Relaxed surfaces of AgAl4O7 (C2/m)

Miller indices refer to the conventional cell with roughly a = 30.8 Å, b = 2.9 Å, c = 5.6 Å, beta = 99.2°. A slab's termination, or an adsorbate's site, needn't be the most stable one. Unless it was free, the lattice is the bulk crystal's, which may come from another functional.

A (60-1) slab (6 Ag, 24 Al and 42 O atoms), relaxed in r2SCAN with the first 29 atoms held:
72
Lattice="2.9189 0 0 1.4594 20.9336 0 0 0 26.944" pbc="T T F"
Al 1.459 9.1 11.282
Ag 1.459 3.866 11.431
O 2.919 5.234 11.369
O 2.919 2.498 11.493
Al 2.919 19.565 11.58
O 1.459 7.409 11.829
O 2.919 9.827 11.944
Al 2.919 16.121 12.179
O 1.459 12.167 12.437
Al 2.919 6.614 12.818
O 2.919 14.464 12.754
O 1.459 16.853 12.825
Al 2.919 11.109 13.305
O 2.919 19.165 13.311
Ag 2.919 1.933 13.472
O 1.459 5.634 13.633
Al 1.459 13.69 13.639
O 2.919 7.946 14.119
Al 1.459 18.185 14.126
O 1.459 10.335 14.19
O 2.919 12.633 14.507
Al 1.459 8.678 14.765
O 1.459 14.972 15
O 2.919 17.391 15.115
Al 1.459 5.235 15.364
Ag 1.459 0 15.513
O 2.919 1.368 15.451
O 1.459 19.566 15.575
Al 2.919 15.699 15.662
O 2.919 9.235 7.204
Ag 1.459 7.901 7.314
O 2.919 6.537 7.438
O 2.919 13.929 7.482
O 1.459 11.389 7.949
Al 1.459 13.106 7.881
O 2.919 0.14 8.409
O 1.459 16.167 8.396
Al 2.919 10.409 8.696
O 2.919 18.53 8.842
Al 2.919 20.258 8.847
Al 2.919 15.237 8.911
O 1.459 2.402 9.352
Ag 2.919 5.963 9.393
Al 1.459 17.579 9.521
O 1.459 9.461 9.568
O 1.459 13.954 9.644
Al 2.919 1.503 9.756
O 2.919 11.73 10.115
O 2.919 16.435 10.455
O 1.459 0.119 10.589
Al 1.459 12.475 10.649
O 1.459 18.797 10.991
O 2.919 6.009 15.981
Al 2.919 12.201 16.207
O 1.459 3.759 16.367
O 1.459 8.397 16.519
O 1.459 12.99 16.796
Al 2.919 2.345 17.201
O 2.919 10.845 17.342
Ag 1.459 18.189 17.282
Al 2.919 7.195 17.439
O 2.919 15.353 17.43
O 1.459 1.473 17.622
Al 1.459 4.535 18.091
O 1.459 6.278 18.133
Al 1.459 9.514 18.051
Al 1.459 14.26 18.065
O 2.919 3.738 18.552
O 2.919 8.632 18.594
Al 2.919 11.702 19.046
O 2.919 13.48 18.998
O 1.459 10.933 19.496
